Relaxed structures from a DFT study of interstitial Cu at the threading mixed (a+c) dislocation in GaN (P63mc)

They can include metastable forms and reference structures, such as a clean host or a free molecule. Learned potentials proposed many of the starting structures, and made any amorphous part.

The defect in the dipole's cell (CuGa336N336, net moment 1 μB), relaxed in r2SCAN:
673
Lattice="19.2073 -19.3712 2.4399 18.9034 19.3712 -3.2153 0 0 10.3674" pbc="T T T"
N 21.716 9.215 -1.767
N 16.958 12.011 -1.827
N 23.35 11.992 -1.78
N 20.184 11.984 -1.733
N 15.546 14.888 -1.717
Ga 13.669 10.192 -1.553
N 18.784 14.768 -1.614
N 21.956 14.76 -1.612
Ga 28.038 7.453 -1.508
Ga 26.452 10.164 -1.368
N 20.673 17.539 -1.397
N 17.522 17.587 -1.378
Ga 16.895 10.129 -1.258
Ga 15.343 12.985 -1.269
Ga 24.914 7.422 -1.2
Ga 23.305 10.157 -1.171
Ga 24.948 12.916 -1.174
Ga 26.62 4.71 -1.133
Ga 18.547 7.356 -1.137
Ga 21.758 7.389 -1.083
Ga 20.121 10.133 -1.133
Ga 18.592 12.901 -1.09
Ga 21.79 12.906 -1.068
Ga 20.33 4.617 -0.919
Ga 23.506 4.649 -0.946
Ga 17.239 15.713 -0.933
Ga 20.407 15.676 -0.902
Ga 28.615 2.057 -0.788
Ga 22.289 1.87 -0.651
Ga 25.445 1.921 -0.713
Ga 19.14 18.462 -0.666
Ga 35.344 0.97 -0.589
Ga 32.169 1.223 -0.591
Ga 19.131 1.83 -0.637
Ga 30.336 -0.657 -0.516
Ga 27.295 -0.786 -0.405
N 32.605 4.815 -0.374
N 7.086 4.641 -0.279
Ga 29.073 -3.514 -0.076
Ga 12.851 0.545 -0.13
Ga 34.174 3.769 -0.097
N 10.361 4.58 -0.113
N 8.862 7.395 -0.072
Ga 9.89 0.846 0.034
Ga 6.745 0.916 0.049
Ga 3.584 0.923 0.071
N 10.523 10.208 0.082
N 12.123 7.327 0.217
Ga 16.773 -3.796 0.305
Ga 5.452 3.698 0.27
Ga 8.662 3.669 0.333
N 29.54 4.826 0.259
N 13.727 4.411 0.406
Ga 7.211 6.471 0.449
N 27.975 7.48 0.433
N 13.741 10.17 0.421
Ga 11.933 3.581 0.558
Ga 10.431 6.419 0.635
N 15.335 7.284 0.594
N 26.407 10.187 0.577
Ga 31.187 -6.275 0.694
N 12.2 -4.772 0.723
Ga 31.2 4.182 0.666
N 24.893 7.418 0.745
N 16.931 10.12 0.708
N 15.419 12.981 0.705
Ga 15.39 -6.585 0.826
N 26.594 4.692 0.81
N 18.57 7.331 0.826
N 20.126 10.132 0.824
N 23.285 10.166 0.78
N 24.905 12.948 0.774
N 10.643 -7.438 0.884
N 17.126 4.508 0.922
Ga 29.6 6.63 0.885
N 21.762 7.375 0.871
Ga 12.085 9.212 0.858
N 18.604 12.917 0.87
N 21.77 12.928 0.886
N 20.36 4.583 1.041
N 23.52 4.626 1.005
Ga 13.677 6.295 1.019
N 17.27 15.742 1.028
N 33.623 -1.537 1.09
Ga 28.017 9.282 1.063
Ga 13.735 12.03 1.083
N 20.39 15.712 1.053
N 7.556 -7.388 1.241
Ga 13.84 -4.057 1.181
N 25.498 1.892 1.245
N 28.718 2.013 1.174
Ga 15.287 9.171 1.198
Ga 12.274 -6.582 1.332
N 9.233 -4.666 1.27
N 30.49 -1.103 1.309
N 16.005 1.645 1.342
N 19.161 1.785 1.322
N 22.327 1.838 1.307
Ga 26.501 6.534 1.314
Ga 24.883 9.248 1.346
N 19.099 18.507 1.287
N 35.392 1.073 1.369
N 32.2 1.328 1.362
Ga 28.19 3.841 1.395
Ga 16.955 6.401 1.405
Ga 18.52 9.196 1.417
Ga 16.964 11.97 1.383
Ga 10.692 -9.238 1.5
N 6.178 -4.608 1.507
Ga 33.372 -3.379 1.549
Cu 31.018 -3.347 1.479
N 27.328 -0.789 1.543
Ga 20.191 6.451 1.549
Ga 23.37 6.48 1.518
Ga 21.724 9.223 1.464
Ga 20.181 11.97 1.494
Ga 23.355 11.989 1.454
Ga 15.664 14.776 1.55
N 11.207 -1.984 1.562
N 21.057 -0.96 1.636
N 24.21 -0.915 1.589
Ga 15.595 3.518 1.576
Ga 18.798 14.741 1.619
Ga 21.95 14.744 1.621
N 8.073 -1.848 1.69
N 14.757 -1.362 1.695
N 17.887 -1.052 1.707
Ga 18.805 3.656 1.735
Ga 25.129 3.74 1.673
Ga 9.168 -6.503 1.783
Ga 10.835 -3.82 1.85
N 29.059 -3.466 1.836
N 4.922 -1.83 1.777
Ga 35.244 -0.797 1.82
N 12.832 0.574 1.799
Ga 21.992 3.7 1.758
N 34.133 3.853 1.839
Ga 20.65 17.518 1.835
N 22.965 -3.708 1.901
N 26.11 -3.669 1.907
Ga 32.131 -0.573 1.94
Ga 17.5 17.547 1.851
N 19.838 -3.747 1.996
N 3.613 0.948 2.025
N 6.771 0.943 2.003
N 9.905 0.887 1.985
Ga 23.966 0.956 2.017
Ga 27.168 1.068 1.967
N 23.074 -14.727 2.13
N 24.787 -6.468 2.126
Ga 7.78 -3.706 2.142
Ga 17.662 0.836 2.091
Ga 20.797 0.914 2.058
Ga 30.489 1.875 2.146
N 19.905 -14.723 2.205
N 24.824 -11.976 2.244
N 23.256 -9.234 2.241
N 21.6 -6.491 2.162
N 16.752 -3.88 2.24
Ga 14.653 0.582 2.241
Ga 33.86 1.996 2.159
N 5.476 3.723 2.227
N 21.627 -11.985 2.268
N 20.083 -9.252 2.348
N 26.474 -9.214 2.292
N 28.031 -6.422 2.258
Ga 4.657 -3.689 2.272
Ga 22.689 -1.836 2.347
Ga 25.849 -1.784 2.308
Ga 28.945 -1.648 2.275
N 8.693 3.703 2.295
N 16.783 -14.664 2.404
N 18.471 -11.973 2.435
N 18.46 -6.538 2.357
Ga 19.535 -1.88 2.418
Ga 12.879 -1.394 2.401
Ga 9.716 -0.998 2.388
N 7.232 6.489 2.408
Ga 16.382 -2.032 2.522
Ga 3.381 -0.918 2.514
Ga 6.541 -0.926 2.463
N 11.966 3.603 2.516
N 31.044 3.787 2.489
Ga 19.624 -18.448 2.558
N 16.934 -9.254 2.614
Ga 24.588 -4.59 2.613
N 10.467 6.435 2.602
Ga 21.484 -15.683 2.739
N 31.396 -6.316 2.706
Ga 21.448 -4.626 2.66
Ga 27.801 -4.525 2.693
Ga 11.569 1.707 2.713
Ga 8.396 1.824 2.73
Ga 5.229 1.855 2.723
N 15.345 -11.926 2.754
Ga 23.217 -7.379 2.813
N 15.333 -6.559 2.765
Ga 18.366 -4.684 2.841
Ga 2.068 1.854 2.756
N 29.544 6.544 2.824
N 12.125 9.2 2.832
Ga 18.345 -15.676 2.859
Ga 20.062 -12.92 2.947
Ga 23.222 -12.91 2.852
Ga 21.688 -10.158 2.927
Ga 24.864 -10.132 2.893
Ga 20.073 -7.414 2.933
Ga 26.421 -7.341 2.85
Ga 7.106 4.617 2.943
Ga 32.686 4.672 2.888
Ga 28.082 -10.109 3.018
N 13.786 -9.238 3.01
N 13.721 -3.775 2.998
N 13.739 6.302 2.997
N 27.971 9.244 3.004
Ga 18.546 -10.166 3.114
Ga 29.695 -7.257 3.108
Ga 10.365 4.539 3.1
Ga 8.849 7.381 3.144
N 13.754 12.055 3.056
Ga 16.94 -12.89 3.186
N 12.208 -11.89 3.205
Ga 16.961 -7.439 3.226
N 15.319 9.171 3.171
N 12.213 -6.526 3.272
Ga 15.309 -4.72 3.321
N 28.102 3.736 3.342
N 26.45 6.483 3.258
N 24.857 9.229 3.292
Ga 10.486 10.19 3.289
Ga 15.416 -10.135 3.447
N 10.636 -9.205 3.441
N 16.982 6.382 3.371
Ga 12.082 7.305 3.426
N 18.536 9.193 3.378
N 21.719 9.213 3.417
N 16.983 11.988 3.352
N 23.352 11.992 3.404
Ga 31.742 -4.473 3.462
N 33.455 -3.453 3.483
N 15.539 3.525 3.516
Ga 29.672 4.769 3.533
N 20.184 6.427 3.506
N 23.341 6.447 3.469
N 20.191 11.981 3.451
N 15.577 14.82 3.5
Ga 13.848 -12.774 3.602
N 25.07 3.68 3.62
Ga 13.762 4.424 3.641
Ga 13.688 10.162 3.641
N 18.782 14.765 3.58
N 21.955 14.76 3.575
Ga 13.837 -7.442 3.667
N 9.109 -6.461 3.726
N 18.766 3.624 3.694
N 21.946 3.656 3.712
Ga 28.036 7.454 3.68
N 10.739 -3.735 3.785
N 35.198 -0.768 3.77
Ga 15.3 7.293 3.807
Ga 26.453 10.164 3.817
N 20.664 17.537 3.791
N 17.496 17.57 3.808
Ga 12.266 -10.099 3.87
N 32.144 -0.57 3.87
N 27.089 0.978 3.925
Ga 16.907 10.114 3.929
Ga 15.37 12.928 3.93
Ga 12.351 -4.726 3.969
N 17.615 0.793 4.041
N 20.745 0.864 4.012
N 23.902 0.899 3.974
N 30.321 1.363 3.981
Ga 18.552 7.35 4.048
Ga 24.914 7.422 3.984
Ga 23.307 10.156 4.014
Ga 24.949 12.916 4.01
Ga 10.711 -7.414 4.129
N 7.716 -3.655 4.087
N 33.859 2.088 4.11
Ga 17.083 4.559 4.136
Ga 26.617 4.711 4.056
Ga 21.76 7.387 4.102
Ga 20.126 10.13 4.052
Ga 18.599 12.894 4.095
Ga 21.793 12.905 4.117
N 4.612 -3.647 4.223
N 28.984 -1.761 4.236
N 14.617 0.553 4.174
Ga 23.508 4.646 4.239
N 22.647 -1.889 4.301
N 25.82 -1.843 4.266
Ga 33.575 -1.682 4.328
N 12.826 -1.321 4.337
N 9.657 -0.946 4.347
Ga 20.334 4.613 4.265
Ga 17.218 15.696 4.271
Ga 20.401 15.673 4.287
N 19.489 -1.937 4.373
N 6.484 -0.878 4.418
Ga 28.592 2.065 4.4
N 19.654 -18.41 4.514
Ga 7.583 -7.385 4.483
Ga 9.264 -4.69 4.515
N 16.381 -2.113 4.472
N 3.333 -0.874 4.467
Ga 19.135 1.827 4.547
Ga 22.296 1.865 4.532
Ga 25.454 1.909 4.471
Ga 19.12 18.455 4.517
N 21.412 -4.667 4.611
N 24.601 -4.627 4.571
Ga 30.348 -0.551 4.648
Ga 35.382 0.998 4.608
Ga 32.245 1.232 4.635
Ga 15.984 1.72 4.565
N 21.501 -15.656 4.692
Ga 6.176 -4.622 4.744
N 27.897 -4.561 4.672
N 11.507 1.791 4.671
N 2.021 1.895 4.709
N 5.186 1.895 4.677
N 8.357 1.871 4.686
N 18.351 -15.628 4.807
N 23.229 -12.892 4.806
N 23.197 -7.393 4.767
N 26.426 -7.354 4.814
N 18.293 -4.744 4.785
Ga 11.155 -2.069 4.796
Ga 24.206 -0.891 4.818
Ga 27.354 -0.82 4.789
N 32.556 4.761 4.818
N 20.052 -12.899 4.895
N 21.671 -10.154 4.878
N 24.868 -10.128 4.85
N 20.027 -7.435 4.88
Ga 8.043 -1.88 4.918
Ga 14.732 -1.28 4.934
Ga 17.873 -0.992 4.93
Ga 21.044 -0.924 4.863
N 7.086 4.64 4.904
N 28.104 -10.115 4.983
Ga 4.897 -1.851 5.007
N 16.901 -12.869 5.127
N 18.506 -10.168 5.059
N 29.72 -7.297 5.077
Ga 22.979 -3.678 5.13
Ga 26.18 -3.635 5.119
Ga 12.853 0.544 5.053
Ga 34.174 3.78 5.094
N 10.361 4.579 5.071
N 8.859 7.389 5.11
N 16.888 -7.476 5.169
Ga 19.839 -3.709 5.23
Ga 9.892 0.846 5.217
Ga 6.749 0.917 5.233
Ga 18.126 -17.484 5.279
N 15.191 -4.814 5.257
N 31.381 -4.418 5.342
Ga 29.499 -3.596 5.318
Ga 3.591 0.924 5.255
N 10.514 10.189 5.259
Ga 19.962 -14.749 5.441
Ga 23.113 -14.749 5.36
N 15.349 -10.169 5.389
Ga 21.607 -6.464 5.394
Ga 24.783 -6.437 5.352
N 12.122 7.325 5.4
N 13.753 -12.861 5.543
Ga 21.659 -11.99 5.501
Ga 24.836 -11.979 5.47
Ga 23.265 -9.218 5.471
Ga 26.464 -9.197 5.515
Ga 28.013 -6.401 5.47
Ga 16.78 -3.797 5.488
Ga 5.453 3.698 5.454
Ga 8.663 3.669 5.517
N 29.559 4.789 5.464
Ga 16.857 -14.712 5.643
Ga 20.11 -9.241 5.585
N 13.761 -7.482 5.607
Ga 18.483 -6.512 5.598
N 13.73 4.411 5.592
Ga 7.209 6.468 5.632
N 27.981 7.468 5.618
N 13.725 10.181 5.614
Ga 18.521 -11.99 5.674
Ga 11.934 3.581 5.742
N 12.201 -10.139 5.809
Ga 10.43 6.417 5.819
N 15.332 7.289 5.779
N 26.409 10.183 5.761
Ga 16.978 -9.27 5.857
Ga 31.291 -6.329 5.896
N 12.201 -4.773 5.907
Ga 31.186 4.052 5.926
N 24.895 7.415 5.93
N 16.924 10.127 5.894
N 15.383 12.966 5.895
Ga 15.397 -11.978 6.001
Ga 15.392 -6.586 6.01
N 26.599 4.683 5.998
N 18.569 7.334 6.011
Ga 12.079 9.209 6.044
N 20.122 10.136 6.008
N 23.284 10.166 5.964
N 24.902 12.947 5.959
N 10.644 -7.438 6.068
N 17.125 4.51 6.106
Ga 29.605 6.603 6.072
N 21.762 7.376 6.055
N 18.585 12.918 6.054
N 21.762 12.929 6.07
N 20.36 4.584 6.225
N 23.521 4.624 6.19
Ga 13.676 6.296 6.203
Ga 28.019 9.273 6.247
N 17.154 15.729 6.223
N 20.349 15.708 6.241
Ga 13.841 -9.269 6.255
N 33.538 -1.658 6.271
N 28.649 1.992 6.342
Ga 13.686 12.063 6.271
Ga 12.272 -11.93 6.449
N 7.557 -7.388 6.425
Ga 13.842 -4.058 6.364
N 25.486 1.877 6.429
Ga 15.278 9.182 6.383
Ga 12.276 -6.582 6.517
N 9.233 -4.667 6.454
Ga 33.209 -3.547 6.513
N 16.005 1.646 6.526
N 19.16 1.785 6.506
N 22.323 1.836 6.49
Ga 26.503 6.528 6.498
Ga 24.883 9.247 6.53
N 19.071 18.498 6.469
N 30.317 -0.57 6.582
N 35.372 1.036 6.565
N 32.241 1.322 6.557
Ga 28.191 3.82 6.597
Ga 16.952 6.405 6.589
Ga 18.514 9.202 6.601
Ga 21.722 9.225 6.647
Ga 16.941 11.984 6.574
Ga 23.35 11.991 6.638
Ga 10.693 -9.238 6.685
N 6.178 -4.608 6.692
N 11.206 -1.984 6.746
N 27.341 -0.846 6.73
Ga 20.19 6.452 6.732
Ga 23.371 6.479 6.702
Ga 20.169 11.976 6.677
Ga 15.449 14.806 6.666
N 21.06 -0.961 6.819
N 24.217 -0.922 6.773
Ga 15.592 3.52 6.757
Ga 18.73 14.744 6.796
Ga 21.926 14.746 6.803
N 8.072 -1.849 6.874
N 14.758 -1.362 6.879
N 17.889 -1.052 6.891
Ga 18.803 3.657 6.918
Ga 21.991 3.699 6.941
Ga 25.13 3.732 6.855
Ga 9.169 -6.503 6.967
Ga 10.835 -3.82 7.034
N 4.919 -1.831 6.962
Ga 35.186 -0.851 6.999
N 12.832 0.574 6.982
N 34.144 3.859 7.026
Ga 17.462 17.539 7.031
Ga 20.631 17.516 7.016
N 22.99 -3.709 7.083
N 26.172 -3.673 7.071
Ga 32.132 -0.617 7.099
Ga 27.138 1.03 7.149
N 18.08 -17.439 7.232
N 19.847 -3.747 7.179
N 3.61 0.945 7.21
N 6.77 0.942 7.187
N 9.905 0.886 7.168
Ga 20.794 0.913 7.241
Ga 23.956 0.95 7.202
Ga 30.341 1.39 7.207
N 23.077 -14.725 7.314
N 21.604 -6.491 7.345
N 24.794 -6.469 7.309
Ga 7.78 -3.706 7.327
N 29.434 -3.585 7.265
Ga 17.661 0.836 7.274
N 19.909 -14.716 7.39
N 24.824 -11.976 7.427
N 23.257 -9.232 7.424
N 28.034 -6.442 7.428
N 16.756 -3.88 7.424
Ga 29.001 -1.682 7.429
Ga 14.653 0.583 7.425
Ga 33.852 2.005 7.36
N 5.475 3.72 7.411
N 21.627 -11.982 7.451
N 20.082 -9.251 7.532
N 26.473 -9.215 7.475
N 18.46 -6.54 7.541
Ga 4.655 -3.689 7.458
Ga 22.69 -1.839 7.528
Ga 25.848 -1.796 7.498
N 8.693 3.702 7.479
N 16.783 -14.659 7.586
N 18.469 -11.972 7.618
Ga 19.537 -1.881 7.601
Ga 12.879 -1.394 7.584
Ga 9.715 -0.998 7.572
Ga 6.539 -0.927 7.647
N 7.227 6.482 7.591
Ga 19.639 -18.442 7.744
Ga 16.382 -2.033 7.705
Ga 3.375 -0.92 7.698
N 11.967 3.603 7.699
N 31.075 3.77 7.746
N 16.928 -9.26 7.798
Ga 21.46 -4.625 7.841
Ga 24.615 -4.592 7.789
Ga 27.822 -4.537 7.827
N 10.466 6.433 7.786
Ga 21.487 -15.68 7.923
N 15.328 -11.944 7.94
N 15.332 -6.56 7.948
N 31.331 -6.338 7.851
Ga 11.569 1.707 7.897
Ga 2.062 1.849 7.941
Ga 8.395 1.822 7.913
Ga 5.227 1.853 7.907
Ga 18.35 -15.665 8.045
Ga 23.222 -12.909 8.035
Ga 23.219 -7.377 7.997
Ga 26.419 -7.342 8.04
Ga 18.37 -4.685 8.024
N 29.543 6.547 8.007
N 12.114 9.204 8.018
Ga 20.063 -12.916 8.131
Ga 21.688 -10.155 8.111
Ga 24.863 -10.132 8.077
Ga 20.075 -7.413 8.117
Ga 7.104 4.613 8.127
Ga 32.682 4.697 8.06
Ga 28.075 -10.12 8.2
N 13.782 -9.242 8.194
N 13.722 -3.776 8.181
N 13.737 6.306 8.181
N 27.97 9.245 8.187
N 13.692 12.112 8.243
Ga 18.545 -10.165 8.298
Ga 29.661 -7.29 8.291
Ga 10.365 4.538 8.283
Ga 8.844 7.373 8.328
Ga 16.937 -12.887 8.371
N 12.2 -11.899 8.387
Ga 16.959 -7.442 8.41
N 26.45 6.484 8.441
N 15.305 9.189 8.353
N 12.212 -6.527 8.456
Ga 15.31 -4.721 8.504
Ga 31.258 -4.452 8.451
N 33.084 -3.571 8.472
N 28.102 3.728 8.535
N 24.856 9.23 8.476
Ga 10.464 10.179 8.475
Ga 15.408 -10.146 8.63
N 10.636 -9.209 8.626
N 16.977 6.389 8.554
Ga 12.081 7.308 8.61
N 18.527 9.202 8.562
N 15.537 3.527 8.698
Ga 29.687 4.752 8.685
N 20.18 6.431 8.689
N 23.338 6.449 8.652
Ga 13.824 -12.811 8.782
N 25.066 3.685 8.801
Ga 13.761 4.427 8.825
Ga 13.836 -7.445 8.851
N 9.108 -6.463 8.91
N 35.133 -0.822 8.942
N 18.763 3.627 8.877
N 21.942 3.66 8.895
N 10.737 -3.736 8.969
N 32.11 -0.61 9.022
Ga 15.295 7.304 8.988
Ga 12.264 -10.109 9.055
N 27.074 0.996 9.11
N 30.279 1.269 9.147
Ga 12.35 -4.726 9.153
N 17.611 0.795 9.224
N 20.739 0.867 9.195
N 23.893 0.905 9.158
Ga 10.71 -7.417 9.313
N 7.71 -3.656 9.272
N 33.823 2.071 9.31
Ga 17.079 4.563 9.318
N 4.597 -3.649 9.408
N 28.865 -1.735 9.356
N 14.614 0.554 9.358
N 22.623 -1.888 9.482
N 25.772 -1.842 9.454
Ga 33.488 -1.751 9.5
N 12.824 -1.321 9.52
N 9.655 -0.946 9.531
N 19.478 -1.936 9.555
N 6.479 -0.879 9.602
N 19.648 -18.417 9.699
Ga 7.582 -7.387 9.666
Ga 9.261 -4.69 9.699
N 24.52 -4.64 9.742
N 16.376 -2.113 9.654
N 3.32 -0.878 9.651
Ga 15.981 1.723 9.748
N 21.382 -4.673 9.79
N 27.633 -4.631 9.759
N 21.499 -15.661 9.876
Ga 6.167 -4.622 9.928
N 11.504 1.791 9.855
N 2.01 1.89 9.893
N 5.181 1.894 9.861
N 8.354 1.871 9.869
N 18.348 -15.64 9.993
N 23.226 -12.897 9.989
N 24.859 -10.138 10.033
N 23.181 -7.403 9.951
N 26.395 -7.376 10.002
N 18.281 -4.745 9.967
Ga 11.153 -2.069 9.98
Ga 21.029 -0.921 10.047
Ga 24.175 -0.884 10.003
N 20.051 -12.905 10.079
N 21.666 -10.159 10.061
N 20.02 -7.438 10.064
Ga 8.039 -1.88 10.101
Ga 14.728 -1.279 10.117
Ga 17.866 -0.989 10.113
N 18.506 -10.168 10.242
N 28.089 -10.132 10.165
Ga 4.888 -1.851 10.19
N 16.906 -12.867 10.312
N 29.655 -7.339 10.261
N 30.771 -4.534 10.257
Ga 22.935 -3.678 10.314
Ga 26.059 -3.644 10.316
N 16.886 -7.474 10.352
N 15.186 -4.814 10.441
Ga 19.823 -3.708 10.413
Ga 18.112 -17.503 10.463
Ga 23.111 -14.753 10.544
Ga 24.761 -6.443 10.534
Ga 19.96 -14.755 10.624
N 15.353 -10.16 10.57
Ga 21.597 -6.466 10.577
N 13.765 -12.837 10.719
Ga 21.657 -11.994 10.685
Ga 24.832 -11.985 10.654
Ga 23.26 -9.224 10.654
Ga 26.453 -9.21 10.697
Ga 27.968 -6.398 10.653
Ga 16.862 -14.71 10.828
Ga 20.109 -9.243 10.769
N 13.759 -7.481 10.791
Ga 18.48 -6.51 10.781
Ga 18.524 -11.989 10.858
N 12.201 -10.137 10.994
Ga 16.98 -9.266 11.039
Ga 15.403 -11.969 11.178
Ga 13.842 -9.268 11.437
Ga 12.273 -11.93 11.629
N 18.055 -17.458 12.414
